Relaxed surfaces of AuBS2 (I-42d)

Miller indices refer to the conventional cell with roughly a = 5.5 Å, c = 8.3 Å. A slab's termination, or an adsorbate's site, needn't be the most stable one. Unless it was free, the lattice is the bulk crystal's, which may come from another functional.

A (001) slab (12 Au, 12 B and 24 S atoms), relaxed in r2SCAN with the first 20 atoms held:
48
Lattice="5.3518 0 0 0 10.7035 0 0 0 27.6393" pbc="T T F"
S 4.014 0.887 11.583
S 1.338 4.465 11.583
S 4.014 6.239 11.583
S 1.338 9.817 11.583
B 2.676 0 12.701
Au 0 2.676 12.701
B 2.676 5.352 12.701
Au 0 8.028 12.701
S 1.789 1.338 13.82
S 3.563 4.014 13.82
S 1.789 6.69 13.82
S 3.563 9.366 13.82
Au 0 0 14.938
B 2.676 2.676 14.938
Au 0 5.352 14.938
B 2.676 8.028 14.938
S 4.014 1.789 16.056
S 1.338 3.563 16.056
S 4.014 7.141 16.056
S 1.338 8.915 16.056
S 3.803 7.374 7.043
Au 2.756 5.322 7.239
S 1.975 3.145 7.448
B 4.638 7.656 8.581
Au 2.502 10.636 8.676
B 0.79 2.884 8.83
S 0.487 1.022 8.94
S 4.773 4.037 9.31
S 0.747 6.725 9.318
S 4.361 9.385 9.29
Au 2.587 3.374 9.888
Au 2.633 7.919 10.234
B 0.028 5.392 10.482
B 5.315 10.689 10.55
B 5.315 8.042 17.089
B 0.028 2.636 17.158
Au 2.633 0.109 17.405
Au 2.587 4.654 17.751
S 0.747 1.302 18.321
S 4.773 3.991 18.329
S 4.361 9.346 18.349
S 0.487 7.006 18.699
B 0.79 5.144 18.81
Au 2.502 8.095 18.963
B 4.638 0.371 19.058
S 1.975 4.883 20.191
Au 2.756 2.706 20.4
S 3.803 0.653 20.596

A (103) slab (16 Au, 16 B and 32 S atoms), relaxed in r2SCAN with the first 26 atoms held:
64
Lattice="5.3518 0 0 0 18.3795 0 0 0 24.6398" pbc="T T F"
Au 0 9.03 10.366
Au 2.676 18.219 10.366
S 1.338 1.947 10.472
S 4.014 11.137 10.472
B 2.676 3.266 11.017
B 0 12.456 11.017
S 1.789 4.979 11.343
S 4.465 14.169 11.343
B 2.676 6.692 11.669
B 0 15.882 11.669
S 1.338 8.011 12.214
S 4.014 17.201 12.214
Au 0 0.928 12.32
Au 2.676 10.118 12.32
S 3.563 2.641 12.646
S 0.887 11.831 12.646
Au 0 4.355 12.971
Au 2.676 13.544 12.971
S 4.014 6.462 13.077
S 1.338 15.651 13.077
B 0 7.781 13.622
B 2.676 16.97 13.622
S 1.789 0.304 13.948
S 4.465 9.494 13.948
B 2.676 2.017 14.274
B 0 11.207 14.274
S 0.857 2.736 7.349
S 3.517 11.792 7.408
Au 2.731 1.41 7.574
Au 1.423 4.924 7.624
S 1.126 7.167 7.639
Au 3.953 14.025 7.674
S 3.513 16.303 7.856
S 4.75 0.552 8.276
S 1.628 9.859 8.605
B 1.983 8.115 8.922
B 0.08 2.245 9.038
Au 4.586 5.732 9.003
B 2.749 11.406 9.023
Au 1.767 14.849 9.021
B 4.446 17.269 9.062
S 4.017 3.497 9.594
S 1.271 12.662 9.598
S 0.602 16.664 10.049
S 3.378 7.482 10.057
S 1.491 3.516 14.855
S 4.231 12.671 14.911
Au 0.16 15.589 15.136
S 0.829 7.112 15.202
Au 2.95 5.978 15.339
S 3.31 16.4 15.299
B 5.153 3.439 15.496
S 1.538 10.956 15.6
S 4.071 1.937 15.691
B 2.62 12.522 15.724
Au 0.096 0.084 16.273
Au 3.097 9.148 16.31
B 1.987 15.556 16.302
B 4.89 6.57 16.41
S 4.516 4.762 16.727
S 1.944 13.754 16.861
Au 0.441 9.579 17.179
S 0.863 16.533 17.397
S 4.404 7.759 17.775

A (114) slab (12 Au, 12 B and 24 S atoms), relaxed in r2SCAN with the first 20 atoms held:
48
Lattice="7.5685 0 0 3.7843 8.7915 0 0 0 25.7725" pbc="T T F"
S 1.573 0.999 10.799
Au 5.676 7.319 10.961
B 9.461 7.319 10.961
S 5.995 0.45 11.123
S 4.103 3.766 11.761
Au 3.784 1.294 11.924
B 7.569 1.294 11.924
S 7.25 3.217 12.086
S 9.142 6.533 12.724
Au 1.892 4.061 12.886
B 5.676 4.061 12.886
S 5.995 5.984 13.048
S 0.319 0.509 13.687
Au 3.784 6.828 13.849
B 7.569 6.828 13.849
S 7.25 8.751 14.011
S 5.358 3.275 14.649
B 1.892 0.803 14.812
Au 5.676 0.803 14.812
S 2.211 2.726 14.974
S 6.75 6.871 7.041
S 0.68 1.318 7.661
B 5.378 6.248 8.031
S 3.667 0.969 8.257
Au 4.039 7.846 8.389
B 7.418 7.931 8.447
Au 6.056 1.325 8.504
S 5.165 4.556 8.645
B 1.947 1.786 9.057
S 2.128 3.693 9.08
Au 7.162 3.917 9.744
S 7.933 6.906 9.844
B 3.666 4.494 9.991
S 3.375 6.433 10.183
S 7.849 5.87 15.46
B 3.774 3.529 15.717
S 3.409 5.44 15.889
Au 5.675 6.388 16.488
S 5.475 8.789 16.559
B 9.331 5.983 16.714
Au 4.983 0.911 17.479
S 4.265 3.076 17.529
S 9.882 7.702 17.617
B 3.954 8.678 17.65
Au 6.402 4.107 17.772
S 8.576 5.06 18.249
Au 8.694 2.74 18.533
S 0.377 0.67 19.225
